Relaxed surfaces of TaAgCu2Te4 (P-42m)

Miller indices refer to the conventional cell with roughly a = 6.0 Å, c = 6.3 Å. A slab's termination, or an adsorbate's site, needn't be the most stable one. Unless it was free, the lattice is the bulk crystal's, which may come from another functional.

A (001) slab (2 Ag, 4 Cu, 2 Ta and 8 Te atoms), relaxed in r2SCAN with the first 8 atoms held:
16
Lattice="5.9955 0 0 0 5.9955 0 0 0 25.9297" pbc="T T F"
Ta 0 0 10.63
Cu 2.998 0 10.63
Cu 0 2.998 10.63
Te 1.56 1.56 12.119
Te 4.435 4.435 12.119
Ag 0 0 13.811
Te 4.435 1.56 15.502
Te 1.56 4.435 15.502
Ag 0 0 7.692
Te 4.394 1.601 9.126
Te 1.601 4.394 9.126
Ta 0 0 16.989
Cu 2.998 0 17.029
Cu 0 2.998 17.029
Te 1.488 1.488 18.534
Te 4.507 4.507 18.534

A (100) slab (6 Ag, 12 Cu, 6 Ta and 24 Te atoms), relaxed in r2SCAN:
48
Lattice="8.7409 0 0 0.5161 8.7256 0 0 0 32.8865" pbc="T T F"
Cu 0 0 7.864
Te 4.65 2.256 8.834
Te 4.607 6.47 8.834
Te 8.747 2.219 8.93
Te 0.51 6.506 8.93
Ag 2.39 2.145 10.419
Ta 4.628 4.363 10.409
Ag 6.867 6.581 10.419
Ta 0 0 10.506
Cu 6.64 2.168 10.467
Cu 2.617 6.558 10.467
Te 6.581 0.11 12.033
Te 6.788 4.266 11.99
Te 2.469 4.46 11.99
Te 2.676 8.615 12.033
Cu 4.628 4.363 13.422
Cu 0 0 13.461
Te 4.616 2.209 14.873
Te 8.754 2.158 14.893
Te 4.641 6.517 14.873
Te 0.503 6.568 14.893
Ag 2.322 2.173 16.443
Cu 6.679 2.176 16.443
Ta 4.628 4.363 16.434
Cu 2.578 6.55 16.443
Ag 6.935 6.552 16.443
Ta 0 0 16.453
Te 6.59 0.115 18.014
Te 6.783 4.248 17.994
Te 2.474 4.477 17.994
Te 2.667 8.61 18.014
Cu 4.628 4.363 19.426
Cu 0 0 19.464
Te 4.611 2.2 20.853
Te 8.772 2.162 20.897
Te 4.646 6.526 20.853
Te 0.485 6.564 20.897
Cu 6.668 2.137 22.419
Ta 4.628 4.363 22.381
Cu 2.589 6.588 22.419
Ta 0 0 22.477
Ag 2.346 2.104 22.467
Ag 6.911 6.622 22.467
Te 6.844 4.238 23.957
Te 2.413 4.488 23.957
Te 6.639 0.146 24.052
Te 2.618 8.58 24.052
Cu 4.628 4.363 25.022

A (102) slab (4 Ag, 8 Cu, 4 Ta and 16 Te atoms), relaxed in r2SCAN with the first 16 atoms held:
32
Lattice="5.9955 0 0 0 13.5735 0 0 0 28.1845" pbc="T T F"
Te 1.56 10.577 11.543
Te 4.435 3.885 11.722
Ta 0 5.961 12.306
Cu 2.998 5.961 12.306
Ag 0 12.748 12.306
Te 4.435 8.037 12.89
Te 1.56 1.345 13.069
Cu 0 3.313 13.711
Te 1.56 5.28 14.352
Te 4.435 12.162 14.531
Ta 0 0.665 15.115
Cu 2.998 0.665 15.115
Ag 0 7.451 15.115
Te 4.435 2.741 15.7
Te 1.56 9.622 15.878
Cu 0 11.59 16.52
Te 1.51 11.802 7.409
Cu 0.106 0.013 8.371
Te 4.486 9.204 8.851
Cu 2.99 11.24 9.474
Ta 5.964 11.235 9.523
Te 4.358 13.382 10.122
Te 1.491 6.538 10.246
Cu 0.004 8.582 10.879
Te 1.621 13.5 17.181
Te 4.461 6.876 17.37
Ag 0.044 2.025 17.714
Ta 0.007 8.906 17.915
Cu 3.002 8.939 17.931
Te 4.421 11.05 18.517
Te 1.584 8.103 19.931
Ag 0.197 10.333 20.416
